Crystal record: Mg2Rh5B4 (Fmmm)

The starting structure is a guess, made by putting other elements into another crystal's structure, and relaxing or resizing it with learned potentials.

The geometry is from r2SCAN (our DFT code, 500 eV cutoff) under symmetry constraints. Values from PBEsol (our DFT code), the machine-learned potential PET-OMAD-S and the hybrid HSE06 (our DFT code) follow a separate relaxation.

Computing times, on virtual CPUs of a shared AMD EPYC server
Method | k-points | One run
r2SCAN (our DFT code) | 8×8×8 | 88 s on 1 CPU
r2SCAN (VASP) | 8×8×8 | not given
PBEsol (our DFT code) | 8×8×8 | 60 s on 1 CPU
mBEEF (VASP) | 8×8×8 | not given
r2SCAN+SOC (our DFT code) | 8×8×8 | 56 s on 4 CPUs
HSE06 (our DFT code) | 8×8×8 | 52 s on 12 CPUs
PET-OMAD-S | n/a | under 1 s on 1 CPU
One run is the wall time to compute the 11-atom cell from scratch, at fixed geometry with those k-points, plus any analysis of its bands, orbitals and charges, which differs between methods.

HSE06 tends to make a metal's bands too wide and its moments too large, so a GGA is often nearer to measurement. The density of states is a broadened average over interpolated bands, and can be 20% or more from the value at the Fermi level itself.

The crystal is orthorhombic (Fmmm). Its primitive cell in fractional coordinates:
a, b, c = 7.283, 6.184, 5.416 Å; α, β, γ = 77.47°, 55.98°, 46.55°
B 0.289 0.9789 0.0211
B 0.711 0.0211 0.9789
B 0.9789 0.289 0.711
B 0.0211 0.711 0.289
Mg 0.364 0.364 0.636
Mg 0.636 0.636 0.364
Rh 0 0 0
Rh 0 0 0.5
Rh 0.5 0.5 0
Rh 0.25 0.25 0.25
Rh 0.75 0.75 0.75

Property | Method and value
Formation energy (eV/atom) | r2SCAN gives −0.458, PBEsol gives −0.426, PET-OMAD-S gives −0.443, HSE06 gives −0.584
Bulk modulus (GPa) | PBEsol gives 178, PET-OMAD-S gives 164
Density of states within 0.4 eV of E_F (states/eV per atom) | r2SCAN gives 0.29, PBEsol gives 0.31, HSE06 gives 0.23
Shear modulus (GPa) | PBEsol gives 79, PET-OMAD-S gives 70

At 0 K, PBEsol finds it unstable, with imaginary vibration at the zone centre (down to 79i cm⁻¹).